Relaxed crystal structures

ReBe16Sn15As32 (P-4), relaxed in r2SCAN:
{"group": "P-4", "cell": {"a": 11.196, "c": 11.274}, "sites": [["Re", "1a", 0, 0, 0], ["Be", "1b", 0, 0, 0.5], ["Be", "1d", 0.5, 0.5, 0.5], ["Be", "2g", 0, 0.5, 0.4986], ["Be", "4h", 0.0017, 0.2482, 0.2486], ["Be", "4h", 0.2478, 0.7504, 0.998], ["Be", "4h", 0.2498, 0.4992, 0.7497], ["Sn", "1c", 0.5, 0.5, 0], ["Sn", "2g", 0, 0.5, 0.9997], ["Sn", "4h", 0.0008, 0.2486, 0.7519], ["Sn", "4h", 0.2499, 0.5003, 0.2497], ["Sn", "4h", 0.2499, 0.7499, 0.5004], ["As", "4h", 0.0987, 0.125, 0.3749], ["As", "4h", 0.0985, 0.6266, 0.3734], ["As", "4h", 0.1136, 0.8587, 0.115], ["As", "4h", 0.1252, 0.3486, 0.1248], ["As", "4h", 0.125, 0.4011, 0.6245], ["As", "4h", 0.1515, 0.6244, 0.8744], ["As", "4h", 0.3471, 0.3734, 0.8753], ["As", "4h", 0.3752, 0.5982, 0.6253]]}

OsBe15Sn16As32 (P-4), relaxed in r2SCAN:
{"group": "P-4", "cell": {"a": 11.248, "c": 11.342}, "sites": [["Os", "1a", 0, 0, 0], ["Be", "1c", 0.5, 0.5, 0], ["Be", "2g", 0, 0.5, 0.0003], ["Be", "4h", 0.0041, 0.2541, 0.7458], ["Be", "4h", 0.2504, 0.2509, 0.4987], ["Be", "4h", 0.2502, 0.5012, 0.2505], ["Sn", "1b", 0, 0, 0.5], ["Sn", "1d", 0.5, 0.5, 0.5], ["Sn", "2g", 0, 0.5, 0.5013], ["Sn", "4h", 0.0006, 0.7478, 0.2526], ["Sn", "4h", 0.251, 0.4996, 0.7508], ["Sn", "4h", 0.2507, 0.7492, 0.9987], ["As", "4h", 0.0983, 0.8708, 0.8673], ["As", "4h", 0.0993, 0.3751, 0.8756], ["As", "4h", 0.1252, 0.5993, 0.1248], ["As", "4h", 0.126, 0.1516, 0.6233], ["As", "4h", 0.1258, 0.6506, 0.6257], ["As", "4h", 0.1516, 0.3772, 0.3763], ["As", "4h", 0.3488, 0.6253, 0.3756], ["As", "4h", 0.3759, 0.4035, 0.1257]]}

PdBe16Sn15As32 (P-4), relaxed in r2SCAN:
{"group": "P-4", "cell": {"a": 11.211, "c": 11.216}, "sites": [["Pd", "1a", 0, 0, 0], ["Be", "1b", 0, 0, 0.5], ["Be", "1d", 0.5, 0.5, 0.5], ["Be", "2g", 0, 0.5, 0.4993], ["Be", "4h", 0.0001, 0.2467, 0.245], ["Be", "4h", 0.2489, 0.5013, 0.7487], ["Be", "4h", 0.2498, 0.2511, 0.997], ["Sn", "1c", 0.5, 0.5, 0], ["Sn", "2g", 0, 0.5, 0.9996], ["Sn", "4h", 0.0033, 0.7543, 0.7561], ["Sn", "4h", 0.2488, 0.2488, 0.5018], ["Sn", "4h", 0.2502, 0.499, 0.2504], ["As", "4h", 0.0976, 0.8765, 0.3723], ["As", "4h", 0.0986, 0.3727, 0.3737], ["As", "4h", 0.1196, 0.1485, 0.111], ["As", "4h", 0.1242, 0.6007, 0.6247], ["As", "4h", 0.1256, 0.6505, 0.1253], ["As", "4h", 0.1508, 0.3757, 0.8733], ["As", "4h", 0.3473, 0.6257, 0.8747], ["As", "4h", 0.3748, 0.4017, 0.6251]]}

ReBe16Sn15As32 (P-4), relaxed in r2SCANh:
{"group": "P-4", "cell": {"a": 11.193, "c": 11.261}, "sites": [["Re", "1a", 0, 0, 0], ["Be", "1b", 0, 0, 0.5], ["Be", "1d", 0.5, 0.5, 0.5], ["Be", "2g", 0, 0.5, 0.4987], ["Be", "4h", 0.0016, 0.2484, 0.2487], ["Be", "4h", 0.2478, 0.7503, 0.9968], ["Be", "4h", 0.2498, 0.4988, 0.7497], ["Sn", "1c", 0.5, 0.5, 0], ["Sn", "2g", 0, 0.5, 0.9995], ["Sn", "4h", 0.001, 0.2486, 0.7517], ["Sn", "4h", 0.2501, 0.2502, 0.4989], ["Sn", "4h", 0.25, 0.5003, 0.2495], ["As", "4h", 0.0997, 0.125, 0.3749], ["As", "4h", 0.1002, 0.6264, 0.3738], ["As", "4h", 0.114, 0.8592, 0.1154], ["As", "4h", 0.1249, 0.3498, 0.1249], ["As", "4h", 0.125, 0.4006, 0.6237], ["As", "4h", 0.1502, 0.6241, 0.8741], ["As", "4h", 0.3479, 0.3727, 0.8757], ["As", "4h", 0.3753, 0.599, 0.6258]]}

RhBe16Sn15As32 (P2), relaxed in r2SCAN:
{"group": "P2", "cell": {"a": 11.192, "b": 11.233, "c": 11.199, "beta": 90.23}, "sites": [["Rh", "1a", 0, 0, 0], ["Be", "1a", 0, 0.4908, 0], ["Be", "1b", 0, 0.4934, 0.5], ["Be", "1c", 0.5, 0.491, 0], ["Be", "1d", 0.5, 0.4911, 0.5], ["Be", "2e", 0.0024, 0.7453, 0.754], ["Be", "2e", 0.2457, 0.9945, 0.2476], ["Be", "2e", 0.2469, 0.237, 0.9994], ["Be", "2e", 0.2491, 0.2422, 0.5007], ["Be", "2e", 0.2515, 0.9885, 0.7495], ["Be", "2e", 0.4982, 0.7405, 0.2493], ["Sn", "1b", 0, 0.9915, 0.5], ["Sn", "1c", 0.5, 0.9906, 0], ["Sn", "1d", 0.5, 0.9923, 0.5], ["Sn", "2e", 0.003, 0.2371, 0.7531], ["Sn", "2e", 0.2456, 0.7468, 0.0017], ["Sn", "2e", 0.2488, 0.4901, 0.2488], ["Sn", "2e", 0.2501, 0.4926, 0.7503], ["Sn", "2e", 0.2503, 0.7413, 0.4985], ["Sn", "2e", 0.4998, 0.2414, 0.7501], ["As", "2e", 0.0983, 0.6186, 0.3717], ["As", "2e", 0.0985, 0.6169, 0.8758], ["As", "2e", 0.1105, 0.8809, 0.1399], ["As", "2e", 0.1238, 0.3637, 0.0976], ["As", "2e", 0.1246, 0.3669, 0.5996], ["As", "2e", 0.1262, 0.8659, 0.6504], ["As", "2e", 0.1471, 0.1016, 0.8801], ["As", "2e", 0.1506, 0.1174, 0.3753], ["As", "2e", 0.3473, 0.1166, 0.6259], ["As", "2e", 0.3487, 0.1162, 0.1246], ["As", "2e", 0.3733, 0.3648, 0.9013], ["As", "2e", 0.3728, 0.867, 0.346], ["As", "2e", 0.3747, 0.3661, 0.4015], ["As", "2e", 0.3757, 0.8647, 0.8487], ["As", "2e", 0.399, 0.6167, 0.1243], ["As", "2e", 0.4023, 0.6167, 0.6248]]}

IrBe15Sn16As32 (P1), relaxed in r2SCAN:
{"group": "P1", "cell": {"a": 11.363, "b": 11.288, "c": 11.171, "alpha": 89.94, "beta": 90.02, "gamma": 90.34}, "sites": [["Ir", "1a", 0.0031, 0.9962, 0.0149], ["Be", "1a", 0.2534, 0.2535, 0.0044], ["Be", "1a", 0.4994, 0.7497, 0.2519], ["Be", "1a", 0.7468, -0.0018, 0.2505], ["Be", "1a", 0.0001, 0.4999, 0.5001], ["Be", "1a", 0.2496, 0.7503, 0.5016], ["Be", "1a", 0.4976, 0.2497, 0.7481], ["Be", "1a", 0.7499, 0.5002, 0.7482], ["Be", "1a", -0.0001, 0.5001, -0.0002], ["Be", "1a", 0.2608, 0.7395, -0.0045], ["Be", "1a", 0.5007, 0.2506, 0.2515], ["Be", "1a", 0.7495, 0.5017, 0.2512], ["Be", "1a", 0.0005, -0.0004, 0.4998], ["Be", "1a", 0.2488, 0.2488, 0.4982], ["Be", "1a", 0.5025, 0.7491, 0.7485], ["Be", "1a", 0.7489, 0.0044, 0.7507], ["Sn", "1a", 0.0014, 0.2494, 0.7531], ["Sn", "1a", 0.2504, -0.0008, 0.7517], ["Sn", "1a", 0.5004, 0, 0], ["Sn", "1a", 0.7466, 0.7468, 0.0011], ["Sn", "1a", 0.0025, 0.75, 0.2471], ["Sn", "1a", 0.2493, 0.4995, 0.2517], ["Sn", "1a", 0.5002, 0.5, 0.5], ["Sn", "1a", 0.7511, 0.2503, 0.5015], ["Sn", "1a", -0.0023, 0.7505, 0.7531], ["Sn", "1a", 0.2493, 0.4991, 0.748], ["Sn", "1a", 0.4985, 0.4991, -0.0004], ["Sn", "1a", 0.7416, 0.2592, -0.002], ["Sn", "1a", -0.0033, 0.2506, 0.2481], ["Sn", "1a", 0.2522, -0.0005, 0.2495], ["Sn", "1a", 0.5014, -0.0003, 0.5015], ["Sn", "1a", 0.7527, 0.7509, 0.4987], ["As", "1a", 0.1245, 0.3737, 0.5968], ["As", "1a", 0.3783, 0.848, 0.8729], ["As", "1a", 0.1302, 0.1267, 0.9075], ["As", "1a", 0.3773, 0.1515, 0.1257], ["As", "1a", 0.6228, 0.1269, 0.8475], ["As", "1a", 0.875, 0.5988, 0.1248], ["As", "1a", 0.6233, 0.874, 0.1518], ["As", "1a", 0.8771, 0.9021, 0.3717], ["As", "1a", 0.1426, 0.8617, 0.0933], ["As", "1a", 0.3747, 0.3485, 0.3755], ["As", "1a", 0.1252, 0.6252, 0.4026], ["As", "1a", 0.3756, 0.6508, 0.6245], ["As", "1a", 0.6253, 0.6261, 0.3492], ["As", "1a", 0.8765, 0.099, 0.6261], ["As", "1a", 0.6243, 0.3746, 0.6513], ["As", "1a", 0.8751, 0.4024, 0.8735], ["As", "1a", 0.1239, 0.8747, 0.6007], ["As", "1a", 0.3736, 0.3485, 0.8735], ["As", "1a", 0.1258, 0.6235, 0.9003], ["As", "1a", 0.3775, 0.6478, 0.1265], ["As", "1a", 0.6237, 0.6224, 0.8474], ["As", "1a", 0.8606, 0.1074, 0.1211], ["As", "1a", 0.6213, 0.3794, 0.1534], ["As", "1a", 0.8744, 0.4024, 0.3758], ["As", "1a", 0.1246, 0.3757, 0.0989], ["As", "1a", 0.3756, 0.8488, 0.3772], ["As", "1a", 0.1234, 0.1242, 0.3977], ["As", "1a", 0.374, 0.1501, 0.6232], ["As", "1a", 0.6258, 0.1256, 0.3495], ["As", "1a", 0.8751, 0.5987, 0.6237], ["As", "1a", 0.6284, 0.8746, 0.6518], ["As", "1a", 0.8703, 0.9025, 0.8793]]}

TcBe16Sn15As32 (P-4), relaxed in r2SCAN:
{"group": "P-4", "cell": {"a": 11.194, "c": 11.271}, "sites": [["Tc", "1a", 0, 0, 0], ["Be", "1b", 0, 0, 0.5], ["Be", "1d", 0.5, 0.5, 0.5], ["Be", "2g", 0, 0.5, 0.499], ["Be", "4h", 0.0013, 0.248, 0.2484], ["Be", "4h", 0.2475, 0.7508, 0.9981], ["Be", "4h", 0.2497, 0.4992, 0.7498], ["Sn", "1c", 0.5, 0.5, 0], ["Sn", "2g", 0, 0.5, 0.9997], ["Sn", "4h", 0.0008, 0.2481, 0.7523], ["Sn", "4h", 0.2499, 0.5003, 0.2497], ["Sn", "4h", 0.2498, 0.7499, 0.5004], ["As", "4h", 0.0987, 0.1249, 0.3749], ["As", "4h", 0.0985, 0.6266, 0.3735], ["As", "4h", 0.114, 0.8584, 0.1152], ["As", "4h", 0.1251, 0.3485, 0.1249], ["As", "4h", 0.1248, 0.4008, 0.6249], ["As", "4h", 0.1514, 0.6245, 0.8744], ["As", "4h", 0.347, 0.3733, 0.8753], ["As", "4h", 0.3751, 0.5982, 0.6253]]}

AgBe16Sn15As32 (P-4), relaxed in r2SCAN:
{"group": "P-4", "cell": {"a": 11.227, "c": 11.225}, "sites": [["Ag", "1a", 0, 0, 0], ["Be", "1b", 0, 0, 0.5], ["Be", "1d", 0.5, 0.5, 0.5], ["Be", "2g", 0, 0.5, 0.5], ["Be", "4h", 0.0011, 0.2478, 0.246], ["Be", "4h", 0.2486, 0.5008, 0.7488], ["Be", "4h", 0.2504, 0.2516, 0.9985], ["Sn", "1c", 0.5, 0.5, 0], ["Sn", "2g", 0, 0.5, 0.9995], ["Sn", "4h", 0.0039, 0.7542, 0.7556], ["Sn", "4h", 0.2486, 0.751, 0.4984], ["Sn", "4h", 0.2501, 0.4993, 0.2502], ["As", "4h", 0.0976, 0.8764, 0.3724], ["As", "4h", 0.099, 0.3739, 0.3748], ["As", "4h", 0.1244, 0.1539, 0.1168], ["As", "4h", 0.1243, 0.6001, 0.6245], ["As", "4h", 0.1256, 0.6506, 0.125], ["As", "4h", 0.1505, 0.3752, 0.8734], ["As", "4h", 0.3482, 0.6247, 0.8744], ["As", "4h", 0.3747, 0.4015, 0.625]]}
